Relaxed structures: P-3m1 PtSe2(0001) on P63mc AlN(10-10)

8 cells of PtSe2(0001) on 6 of AlN(10-10), with [1-100] along [1-210]; the film is strained by +0.0% and −4.0% in the plane and +3.5% along its normal. The learned potential PET-MAD placed the film on the substrate, for up to three pairs of terminations. DFT then relaxed up to 6 Å on each side of the interface, with the rest of the substrate held and the rest of the film rigid, and the same atoms of each slab alone.

The interface (84 Al, 84 N, 24 Pt and 48 Se atoms), relaxed in r2SCAN+rVV10:
240
Lattice="6.2031 0 0 0 14.9154 0 0 0 46.08" pbc="T T F"
N 3.1 3.088 6.553
N 6.202 3.088 6.553
N 3.1 8.06 6.553
N 6.202 8.06 6.553
N 3.1 13.032 6.553
N 6.202 13.032 6.553
Al 3.099 4.838 6.75
Al 6.2 4.838 6.75
Al 3.099 9.81 6.75
Al 6.2 9.81 6.75
Al 3.099 14.782 6.75
Al 6.2 14.782 6.75
Al 1.55 2.504 7.32
Al 4.652 2.504 7.32
Al 1.55 7.476 7.32
Al 4.652 7.476 7.32
Al 1.55 12.448 7.32
Al 4.652 12.448 7.32
N 1.548 0.605 7.383
N 4.65 0.605 7.383
N 1.548 5.576 7.383
N 4.65 5.576 7.383
N 1.548 10.548 7.383
N 4.65 10.548 7.383
N 1.55 3.065 9.193
N 4.651 3.065 9.193
Al 1.55 4.949 9.229
Al 4.651 4.949 9.229
N 1.55 8.037 9.193
N 4.651 8.037 9.193
Al 1.55 9.921 9.229
Al 4.651 9.921 9.229
N 1.55 13.008 9.193
N 4.651 13.008 9.193
Al 1.55 14.893 9.229
Al 4.651 14.893 9.229
N 3.1 0.586 10.079
N 6.202 0.586 10.079
Al 3.101 2.49 10.075
Al 6.202 2.49 10.075
N 3.1 5.558 10.079
N 6.202 5.558 10.079
Al 3.101 7.461 10.075
Al 6.202 7.461 10.075
N 3.1 10.53 10.079
N 6.202 10.53 10.079
Al 3.101 12.433 10.075
Al 6.202 12.433 10.075
N 0 3.066 11.874
N 3.102 3.066 11.874
Al 0 4.963 11.874
Al 3.102 4.963 11.874
N 0 8.038 11.874
N 3.102 8.038 11.874
Al 0 9.935 11.874
Al 3.102 9.935 11.874
N 0 13.01 11.874
N 3.102 13.01 11.874
Al 0 14.907 11.874
Al 3.102 14.907 11.874
N 1.551 0.58 12.769
N 4.652 0.58 12.769
Al 1.551 2.478 12.769
Al 4.652 2.478 12.769
N 1.551 5.552 12.769
N 4.652 5.552 12.769
Al 1.551 7.449 12.769
Al 4.652 7.449 12.769
N 1.551 10.524 12.769
N 4.652 10.524 12.769
Al 1.551 12.421 12.769
Al 4.652 12.421 12.769
N 1.551 3.066 14.56
N 4.652 3.066 14.56
Al 1.551 4.963 14.56
Al 4.652 4.963 14.56
N 1.551 8.038 14.56
N 4.652 8.038 14.56
Al 1.551 9.935 14.56
Al 4.652 9.935 14.56
N 1.551 13.01 14.56
N 4.652 13.01 14.56
Al 1.551 14.907 14.56
Al 4.652 14.907 14.56
N 0 0.58 15.455
N 3.102 0.58 15.455
Al 0 2.478 15.455
Al 3.102 2.478 15.455
N 0 5.552 15.455
N 3.102 5.552 15.455
Al 0 7.449 15.455
Al 3.102 7.449 15.455
N 0 10.524 15.455
N 3.102 10.524 15.455
Al 0 12.421 15.455
Al 3.102 12.421 15.455
N 0 3.066 17.246
N 3.102 3.066 17.246
Al 0 4.963 17.246
Al 3.102 4.963 17.246
N 0 8.038 17.246
N 3.102 8.038 17.246
Al 0 9.935 17.246
Al 3.102 9.935 17.246
N 0 13.01 17.246
N 3.102 13.01 17.246
Al 0 14.907 17.246
Al 3.102 14.907 17.246
N 1.551 0.58 18.141
N 4.652 0.58 18.141
Al 1.551 2.478 18.141
Al 4.652 2.478 18.141
N 1.551 5.552 18.141
N 4.652 5.552 18.141
Al 1.551 7.449 18.141
Al 4.652 7.449 18.141
N 1.551 10.524 18.141
N 4.652 10.524 18.141
Al 1.551 12.421 18.141
Al 4.652 12.421 18.141
Al 1.549 0.001 19.935
Al 4.65 0 19.929
N 1.553 3.07 19.939
N 4.654 3.076 19.942
Al 1.55 4.973 19.936
Al 4.652 4.977 19.945
N 1.554 8.04 19.946
N 4.656 8.035 19.941
Al 1.55 9.939 19.937
Al 4.651 9.936 19.934
N 1.553 13.014 19.933
N 4.655 13.014 19.935
N 3.103 0.588 20.804
N 6.196 0.587 20.803
Al 0 2.474 20.811
Al 3.107 2.474 20.813
N 0.005 5.553 20.824
N 3.094 5.552 20.822
Al 0.005 7.441 20.824
Al 3.106 7.441 20.823
N 3.103 10.522 20.813
N 6.198 10.522 20.808
Al 0.005 12.408 20.799
Al 3.102 12.408 20.798
Al 3.107 0.015 22.631
Al 6.179 0.014 22.632
N 0.026 3.089 22.644
Al 6.195 9.972 22.649
N 0.017 13.041 22.617
N 3.101 13.045 22.61
N 3.092 3.089 22.655
Al 0.01 4.988 22.666
Al 3.079 4.989 22.66
N 3.137 8.072 22.651
N 6.192 8.076 22.653
Al 3.095 9.968 22.657
Al 1.558 2.339 23.322
Al 4.659 12.401 23.314
N 1.537 0.555 23.381
N 4.641 0.64 23.417
Al 4.665 2.439 23.412
N 4.641 5.524 23.409
N 1.543 5.659 23.439
Al 4.668 7.313 23.371
Al 1.564 7.456 23.407
N 1.539 10.546 23.412
N 4.642 10.619 23.407
Al 1.564 12.34 23.368
Se 5.023 14.103 25.831
Se 1.969 1.3 25.95
Se 1.986 4.786 25.95
Se 1.877 8.528 25.925
Se 1.903 12.377 25.926
Se 4.972 3.012 25.957
Se 5.048 6.853 25.968
Se 5.089 10.401 25.985
Pt 6.04 1.143 27.216
Pt 6.058 4.874 27.243
Pt 2.936 10.461 27.225
Pt 2.945 14.208 27.224
Pt 2.938 6.731 27.286
Pt 6.028 12.331 27.309
Pt 6.047 8.593 27.409
Pt 2.947 3.018 27.453
Se 3.917 12.325 28.546
Se 0.796 3.004 28.588
Se 3.908 8.637 28.616
Se 0.861 14.247 28.582
Se 4.006 1.044 28.656
Se 4.008 4.945 28.686
Se 0.883 6.636 28.66
Se 0.889 10.48 28.692
Se 1.822 1.121 31.456
Se 4.924 2.986 31.456
Se 1.822 4.85 31.456
Se 4.924 6.715 31.456
Se 1.822 8.579 31.456
Se 4.924 10.444 31.456
Se 1.822 12.308 31.456
Se 4.924 14.172 31.456
Pt 5.931 1.123 32.807
Pt 2.83 2.987 32.807
Pt 5.931 4.851 32.807
Pt 2.83 6.716 32.807
Pt 5.931 8.58 32.807
Pt 2.83 10.445 32.807
Pt 5.931 12.309 32.807
Pt 2.83 14.174 32.807
Se 3.838 1.123 34.157
Se 0.737 2.987 34.157
Se 3.838 4.852 34.157
Se 0.737 6.716 34.157
Se 3.838 8.581 34.157
Se 0.737 10.445 34.157
Se 3.838 12.31 34.157
Se 0.737 14.174 34.157
Se 1.679 1.115 36.92
Se 4.78 2.979 36.92
Se 1.679 4.844 36.92
Se 4.78 6.708 36.92
Se 1.679 8.572 36.92
Se 4.78 10.437 36.92
Se 1.679 12.301 36.92
Se 4.78 14.166 36.92
Pt 5.783 1.115 38.254
Pt 2.682 2.98 38.254
Pt 5.783 4.844 38.254
Pt 2.682 6.709 38.254
Pt 5.783 8.573 38.254
Pt 2.682 10.438 38.254
Pt 5.783 12.302 38.254
Pt 2.682 14.166 38.254
Se 3.686 1.116 39.61
Se 0.584 2.98 39.61
Se 3.686 4.844 39.61
Se 0.584 6.709 39.61
Se 3.686 8.573 39.61
Se 0.584 10.438 39.61
Se 3.686 12.302 39.61
Se 0.584 14.167 39.61

The strained slab of P-3m1 PtSe2(0001) alone (24 Pt and 48 Se atoms), relaxed in r2SCAN+rVV10:
72
Lattice="6.2031 0 0 0 14.9154 0 0 0 26.88" pbc="T T F"
Se 1.966 1.134 6.613
Se 5.068 2.998 6.613
Se 1.966 4.863 6.613
Se 5.068 6.727 6.613
Se 1.966 8.591 6.613
Se 5.068 10.456 6.613
Se 1.966 12.32 6.613
Se 5.068 14.185 6.613
Pt 6.073 1.134 7.963
Pt 2.972 2.998 7.963
Pt 6.073 4.863 7.963
Pt 2.972 6.727 7.963
Pt 6.073 8.591 7.963
Pt 2.972 10.456 7.963
Pt 6.073 12.32 7.963
Pt 2.972 14.185 7.963
Se 3.976 1.134 9.294
Se 0.874 2.999 9.293
Se 3.976 4.863 9.293
Se 0.875 6.727 9.293
Se 3.976 8.592 9.294
Se 0.874 10.456 9.293
Se 3.976 12.321 9.293
Se 0.875 14.185 9.293
Se 1.81 1.137 12.089
Se 4.912 3.002 12.089
Se 1.81 4.866 12.089
Se 4.912 6.73 12.089
Se 1.81 8.595 12.089
Se 4.912 10.459 12.089
Se 1.81 12.324 12.089
Se 4.912 14.188 12.089
Pt 5.92 1.138 13.44
Pt 2.818 3.003 13.44
Pt 5.92 4.867 13.44
Pt 2.818 6.731 13.44
Pt 5.92 8.596 13.44
Pt 2.818 10.46 13.44
Pt 5.92 12.325 13.44
Pt 2.818 14.189 13.44
Se 3.827 1.139 14.791
Se 0.725 3.003 14.791
Se 3.827 4.867 14.791
Se 0.725 6.732 14.791
Se 3.827 8.596 14.791
Se 0.725 10.461 14.791
Se 3.827 12.325 14.791
Se 0.725 14.19 14.791
Se 1.667 1.131 17.554
Se 4.769 2.995 17.554
Se 1.667 4.859 17.554
Se 4.769 6.724 17.554
Se 1.667 8.588 17.554
Se 4.769 10.453 17.554
Se 1.667 12.317 17.554
Se 4.769 14.181 17.554
Pt 5.772 1.131 18.887
Pt 2.67 2.995 18.887
Pt 5.772 4.86 18.887
Pt 2.67 6.724 18.887
Pt 5.772 8.589 18.887
Pt 2.67 10.453 18.887
Pt 5.772 12.318 18.887
Pt 2.67 14.182 18.887
Se 3.675 1.131 20.243
Se 0.573 2.996 20.243
Se 3.675 4.86 20.243
Se 0.573 6.725 20.243
Se 3.675 8.589 20.243
Se 0.573 10.453 20.243
Se 3.675 12.318 20.243
Se 0.573 14.182 20.243
